Relaxed structures from a DFT study of one Sn atom on free-standing monolayer 1H-WSe2 with one W vacancy

They can include metastable forms and reference structures, such as a clean host or a free molecule. Learned potentials proposed many of the starting structures, and made any amorphous part.

A slab (Se54SnW26), relaxed in r2SCAN+rVV10:
81
Lattice="14.8463 8.5715 0 -14.8463 8.5715 0 0 0 17" pbc="T T F"
Se -4.932 4.742 6.1
Se -1.642 4.736 6.136
Se 1.64 4.738 6.135
Se 4.931 4.744 6.099
Se -8.236 4.759 6.091
Se 8.236 4.761 6.094
Se -9.882 7.617 6.123
Se -6.585 7.607 6.069
Se -3.285 7.621 6.071
Se -0.001 7.613 6.093
Se 3.283 7.622 6.071
Se 6.584 7.607 6.071
Se 9.885 7.617 6.131
Se -8.267 10.475 6.096
Se -4.96 10.474 6.071
Se -1.638 10.502 6.084
Se 1.634 10.502 6.084
Se 4.959 10.473 6.071
Se 8.266 10.474 6.097
Se -3.33 13.328 6.112
Se 3.329 13.326 6.106
Se 3.261 1.882 6.185
Se 11.583 10.451 6.191
Se -0.003 13.43 6.169
Se 0 1.785 6.4
Se -13.21 7.656 6.391
Se 13.226 7.664 6.423
W -4.942 8.567 7.734
W -1.649 8.59 7.745
W 1.647 8.59 7.745
W 4.939 8.567 7.734
W -6.608 11.421 7.75
W 3.313 11.404 7.749
W 6.606 11.42 7.749
W 4.948 2.856 7.792
W -9.866 5.698 7.783
W -6.582 5.712 7.751
W -3.304 5.74 7.761
W -0.001 5.728 7.79
W 3.302 5.74 7.761
W 6.58 5.712 7.752
W 9.864 5.698 7.789
W -8.202 8.564 7.757
W 8.2 8.565 7.76
W -3.316 11.404 7.751
W 9.895 11.427 7.795
W -0.002 11.455 7.768
W -1.758 14.255 7.833
W 1.754 14.255 7.824
W -1.683 2.909 7.877
W 1.68 2.91 7.874
W -11.43 8.572 7.872
W 11.428 8.572 7.883
Se -8.212 4.742 9.427
Se 8.208 4.741 9.43
Se -4.95 4.781 9.434
Se 4.947 4.78 9.433
Se -6.559 7.612 9.418
Se -3.297 7.649 9.414
Se 3.295 7.649 9.414
Se 6.555 7.612 9.42
Se -0.001 7.656 9.421
Se -8.227 10.47 9.432
Se -4.964 10.453 9.411
Se -1.649 10.481 9.421
Se 1.647 10.482 9.42
Se 4.96 10.455 9.41
Se 8.223 10.471 9.434
Se 0.002 13.371 9.446
Se -3.339 1.929 9.516
Se 3.336 1.924 9.51
Se -1.684 4.86 9.475
Se 1.682 4.859 9.474
Se -9.76 7.591 9.475
Se 9.754 7.591 9.481
Se -3.384 13.243 9.465
Se 3.38 13.246 9.459
Se -0.001 2.272 9.714
Se -12.828 7.429 9.692
Se 12.819 7.425 9.709
Sn -0.001 17.106 10.931

A slab (Se54SnW26), relaxed in r2SCAN+rVV10:
81
Lattice="14.8463 8.5715 0 -14.8463 8.5715 0 0 0 17" pbc="T T F"
Se -4.926 4.726 6.106
Se 4.925 4.726 6.106
Se -9.892 7.597 6.128
Se -6.588 7.585 6.075
Se -3.284 7.598 6.083
Se -0.001 7.586 6.11
Se 3.282 7.598 6.083
Se 6.586 7.585 6.076
Se 9.892 7.598 6.131
Se -4.965 10.446 6.074
Se 4.963 10.446 6.073
Se -8.277 10.457 6.102
Se -1.638 10.474 6.091
Se 1.635 10.474 6.09
Se 8.275 10.456 6.103
Se -6.617 13.309 6.093
Se -3.344 13.289 6.099
Se 3.343 13.288 6.096
Se 6.615 13.308 6.092
Se -1.638 4.711 6.166
Se 1.636 4.711 6.165
Se -11.597 10.436 6.199
Se 11.595 10.436 6.201
Se -0.002 13.401 6.163
Se -1.65 16.174 6.363
Se 1.654 16.17 6.352
Se -0.001 1.694 6.539
W -4.945 8.545 7.74
W 4.943 8.545 7.74
W -6.581 5.689 7.756
W -3.308 5.721 7.777
W -0.001 5.712 7.817
W 3.306 5.721 7.777
W 6.579 5.689 7.757
W -8.209 8.542 7.76
W 8.207 8.542 7.761
W -1.649 8.568 7.758
W 1.647 8.568 7.757
W -9.905 11.414 7.802
W -6.61 11.399 7.751
W -3.321 11.379 7.753
W -0.001 11.434 7.768
W 3.318 11.379 7.751
W 6.607 11.398 7.751
W 9.903 11.414 7.803
W -4.982 14.244 7.783
W -1.776 14.227 7.811
W 1.774 14.227 7.807
W 4.98 14.244 7.781
W -1.68 2.886 7.914
W 1.676 2.888 7.913
W -11.439 8.56 7.875
W 11.437 8.561 7.88
Se -4.954 4.763 9.447
Se 4.952 4.762 9.447
Se -6.566 7.591 9.422
Se -3.302 7.634 9.427
Se -0.001 7.644 9.44
Se 3.3 7.633 9.426
Se 6.563 7.591 9.423
Se -8.229 10.449 9.434
Se -4.967 10.433 9.415
Se 4.965 10.433 9.414
Se 8.226 10.45 9.434
Se -1.649 10.468 9.425
Se 1.647 10.468 9.425
Se -6.635 13.291 9.43
Se 6.632 13.291 9.429
Se 0 13.368 9.426
Se -1.69 4.849 9.501
Se 1.688 4.848 9.5
Se -9.767 7.567 9.471
Se 9.764 7.568 9.474
Se -11.498 10.467 9.53
Se 11.495 10.469 9.533
Se -3.386 13.222 9.463
Se 3.383 13.223 9.46
Se -2.016 15.977 9.682
Se 2.011 15.977 9.675
Se -0.001 2.282 9.782
Sn -0.001 17.082 10.927

A slab (Se54SnW26), relaxed in r2SCAN+rVV10:
81
Lattice="14.8463 8.5715 0 -14.8463 8.5715 0 0 0 17" pbc="T T F"
Sn 14.813 8.565 6.07
Se 0.018 2.288 7.323
Se -2.02 15.933 7.265
Se 1.968 15.985 7.287
Se -1.684 4.85 7.545
Se 1.692 4.87 7.53
Se -9.796 7.576 7.524
Se 9.771 7.569 7.525
Se -11.516 10.476 7.496
Se -3.399 13.197 7.509
Se 3.368 13.233 7.522
Se 0.005 13.264 7.476
Se -4.945 4.734 7.58
Se 4.951 4.76 7.568
Se -6.574 7.577 7.584
Se -3.311 7.615 7.589
Se 0 7.635 7.574
Se 3.31 7.634 7.581
Se 6.568 7.595 7.586
Se -8.235 10.442 7.566
Se -4.978 10.418 7.577
Se -1.668 10.433 7.561
Se 1.665 10.443 7.564
Se 4.974 10.441 7.584
Se 11.58 10.443 7.55
Se 8.25 10.452 7.575
Se -6.64 13.286 7.566
Se 6.63 13.292 7.576
W 1.707 2.937 9.139
W -11.482 8.547 9.128
W -1.711 14.161 9.101
W 1.678 14.209 9.118
W -1.626 2.937 9.182
W 0.002 5.727 9.22
W 3.315 5.736 9.243
W 6.585 5.687 9.248
W -8.223 8.538 9.238
W 8.216 8.548 9.244
W 11.462 8.47 9.154
W -1.653 8.56 9.25
W 1.655 8.565 9.248
W -9.899 11.406 9.209
W -6.61 11.392 9.245
W -3.33 11.367 9.234
W -0.005 11.406 9.2
W 3.318 11.391 9.236
W 9.917 11.389 9.23
W -4.981 14.242 9.202
W 4.961 14.256 9.208
W -6.584 5.68 9.254
W -3.313 5.716 9.252
W -4.957 8.543 9.264
W 4.947 8.558 9.264
W 6.614 11.398 9.252
Se -1.577 16.186 10.531
Se 0.029 1.875 10.643
Se 1.555 16.228 10.601
Se -11.582 10.432 10.818
Se 11.626 10.399 10.828
Se -0.006 13.359 10.801
Se -4.935 4.711 10.915
Se 4.939 4.724 10.904
Se -1.643 4.769 10.896
Se 1.657 4.759 10.881
Se -9.919 7.598 10.865
Se -6.602 7.581 10.928
Se -3.297 7.607 10.929
Se 0.002 7.611 10.91
Se 3.295 7.617 10.93
Se 6.59 7.588 10.926
Se 9.879 7.573 10.88
Se -8.27 10.447 10.9
Se -4.966 10.449 10.926
Se 8.274 10.449 10.914
Se -1.644 10.473 10.899
Se 1.638 10.481 10.897
Se 4.956 10.466 10.926
Se -6.604 13.302 10.902
Se -3.305 13.304 10.859
Se 3.28 13.332 10.86
Se 6.592 13.312 10.905

A slab (Se54SnW26), relaxed in r2SCAN+rVV10:
81
Lattice="14.8463 8.5715 0 -14.8463 8.5715 0 0 0 17" pbc="T T F"
Se 3.325 1.919 6.832
Se 0.009 2.067 6.831
Se 8.213 4.742 6.836
Se -8.223 4.751 6.84
Se -4.938 4.756 6.832
Se -1.656 4.838 6.797
Se 1.666 4.826 6.815
Se 4.939 4.771 6.835
Se -13.052 7.546 6.831
Se 13.029 7.524 6.844
Se -9.834 7.601 6.815
Se -6.58 7.605 6.824
Se -3.3 7.631 6.831
Se 0.003 7.647 6.84
Se 3.296 7.643 6.824
Se 6.571 7.616 6.83
Se 9.804 7.581 6.8
Se -8.246 10.464 6.835
Se -4.965 10.455 6.829
Se -1.655 10.481 6.83
Se 1.65 10.489 6.833
Se 4.959 10.47 6.832
Se 8.249 10.469 6.83
Se -3.379 13.272 6.8
Se 3.362 13.29 6.797
Se 11.562 10.464 6.862
Se -0.003 13.354 6.862
Sn 0.038 0.023 8.498
W 4.954 2.86 8.5
W -1.68 3.01 8.5
W 1.735 2.962 8.499
W -6.575 5.714 8.5
W -3.291 5.732 8.5
W -0.004 5.738 8.5
W 6.578 5.716 8.5
W 9.859 5.693 8.5
W 3.293 5.756 8.5
W -8.214 8.546 8.5
W 11.378 8.518 8.499
W -11.414 8.593 8.5
W -4.952 8.562 8.5
W -1.656 8.589 8.5
W 1.66 8.593 8.5
W 4.938 8.574 8.501
W 8.216 8.558 8.5
W -6.607 11.41 8.5
W -3.327 11.409 8.499
W -0.006 11.427 8.5
W 3.318 11.428 8.501
W 6.61 11.414 8.501
W 9.892 11.425 8.5
W -1.782 14.167 8.499
W 1.766 14.184 8.5
W 4.968 14.271 8.5
Se 11.563 10.464 10.138
Se -0.004 13.354 10.137
Se 3.324 1.919 10.168
Se 0.009 2.066 10.168
Se 8.213 4.742 10.164
Se -8.223 4.751 10.161
Se -4.937 4.756 10.168
Se -1.656 4.838 10.203
Se 1.665 4.826 10.185
Se 4.938 4.77 10.165
Se -13.053 7.546 10.168
Se 13.03 7.524 10.154
Se -9.834 7.601 10.185
Se -6.579 7.605 10.177
Se -3.3 7.631 10.168
Se 0.003 7.647 10.161
Se 3.296 7.643 10.177
Se 6.572 7.616 10.171
Se 9.805 7.581 10.2
Se -8.246 10.464 10.165
Se -4.965 10.455 10.17
Se -1.655 10.481 10.17
Se 1.65 10.49 10.168
Se 4.959 10.47 10.169
Se 8.249 10.469 10.171
Se -3.378 13.273 10.2
Se 3.362 13.29 10.204
